Relaxed point defects in HfRhSi (Pnma)

Each is one defect in a periodic cell, named by the atoms that it adds and removes. Nearby atoms may have rearranged, and its site needn't be the most stable one. Unless it was free, the lattice is the bulk crystal's, which may come from another functional.

Ni in place of one Rh atom (Hf16NiRh15Si16), relaxed in r2SCAN:
48
Lattice="-6.4908 0 7.4075 -6.4908 0 -7.4075 6.4908 -7.7982 0" pbc="T T T"
Si -1.773 -4.866 -6.538
Hf 0.122 -6.821 -6.036
Hf -3.109 -2.91 -5.068
Si -5.017 -0.925 -4.536
Rh -0.957 -4.881 -4.176
Rh -7.448 -0.963 -4.176
Ni 0.942 -6.82 -3.22
Rh -5.513 -2.909 -3.213
Si -1.448 -6.821 -2.841
Si -7.95 -2.926 -2.828
Si -1.459 -2.917 -2.829
Hf -3.371 -4.877 -2.333
Hf -9.861 -0.965 -2.332
Hf -3.367 -0.953 -2.337
Hf -6.617 -4.888 -1.365
Hf -0.126 -4.894 -1.376
Hf -6.616 -0.949 -1.376
Si -4.708 -6.82 -0.858
Si 1.756 -6.821 -0.886
Si -4.705 -2.915 -0.873
Rh -2.27 -6.82 -0.481
Rh 4.215 -6.82 -0.492
Rh -8.763 -2.918 -0.488
Rh -2.271 -2.926 -0.488
Rh -4.214 -4.86 0.488
Rh 2.285 -4.867 0.492
Rh -10.705 -0.983 0.488
Rh -4.205 -0.976 0.493
Si -1.775 -4.87 0.871
Si -8.265 -0.973 0.87
Si -1.773 -0.977 0.869
Hf 0.138 -6.821 1.36
Hf -6.346 -2.948 1.374
Hf 0.145 -2.893 1.373
Hf -3.132 -6.821 2.345
Hf 3.38 -6.82 2.34
Hf -3.108 -2.932 2.339
Si 1.47 -4.862 2.833
Si -5.021 -0.981 2.834
Si -5.016 -4.917 2.87
Rh -0.95 -4.864 3.212
Rh -7.441 -0.978 3.212
Rh 0.987 -6.821 4.184
Rh -5.513 -2.934 4.195
Si -1.467 -6.82 4.549
Hf -3.367 -4.89 5.07
Hf -6.617 -0.955 6.042
Si -4.704 -2.928 6.534

Ni in place of one Si atom (Hf16NiRh16Si15), relaxed in r2SCAN:
48
Lattice="-6.4908 0 7.4075 -6.4908 0 -7.4075 6.4908 -7.7982 0" pbc="T T T"
Si -1.77 -4.852 -6.54
Hf 0.102 -6.821 -6.045
Hf -3.099 -2.908 -5.071
Si -5.038 -0.983 -4.577
Rh -0.981 -4.844 -4.198
Rh -7.471 -0.999 -4.198
Rh 0.989 -6.82 -3.292
Rh -5.516 -2.907 -3.202
Si -1.46 -6.821 -2.88
Si -7.957 -2.938 -2.806
Si -1.466 -2.905 -2.805
Hf -3.363 -4.902 -2.324
Hf -9.854 -0.941 -2.324
Hf -3.42 -0.84 -2.26
Hf -6.611 -4.879 -1.36
Hf -0.092 -4.91 -1.382
Hf -6.583 -0.933 -1.382
Si -4.719 -6.821 -0.853
Ni 1.692 -6.82 -0.858
Si -4.685 -2.923 -0.881
Rh -2.276 -6.82 -0.506
Rh 4.247 -6.82 -0.501
Rh -8.759 -2.915 -0.498
Rh -2.269 -2.928 -0.498
Rh -4.202 -4.867 0.501
Rh -10.693 -0.975 0.501
Rh 2.288 -4.831 0.558
Rh -4.203 -1.012 0.558
Si -1.752 -4.879 0.852
Si -8.243 -0.964 0.852
Si -1.77 -0.991 0.867
Hf 0.19 -6.821 1.288
Hf -6.339 -2.897 1.355
Hf 0.152 -2.946 1.355
Hf -3.098 -6.82 2.328
Hf 3.369 -6.821 2.304
Hf -3.099 -2.934 2.337
Si -5.038 -4.859 2.83
Si 1.451 -4.867 2.868
Si -5.039 -0.976 2.869
Rh -0.982 -4.859 3.223
Rh -7.473 -0.984 3.223
Rh 0.982 -6.82 4.179
Rh -5.517 -2.936 4.206
Si -1.437 -6.82 4.553
Hf -3.42 -5.002 5.148
Hf -6.611 -0.964 6.048
Si -4.685 -2.919 6.527
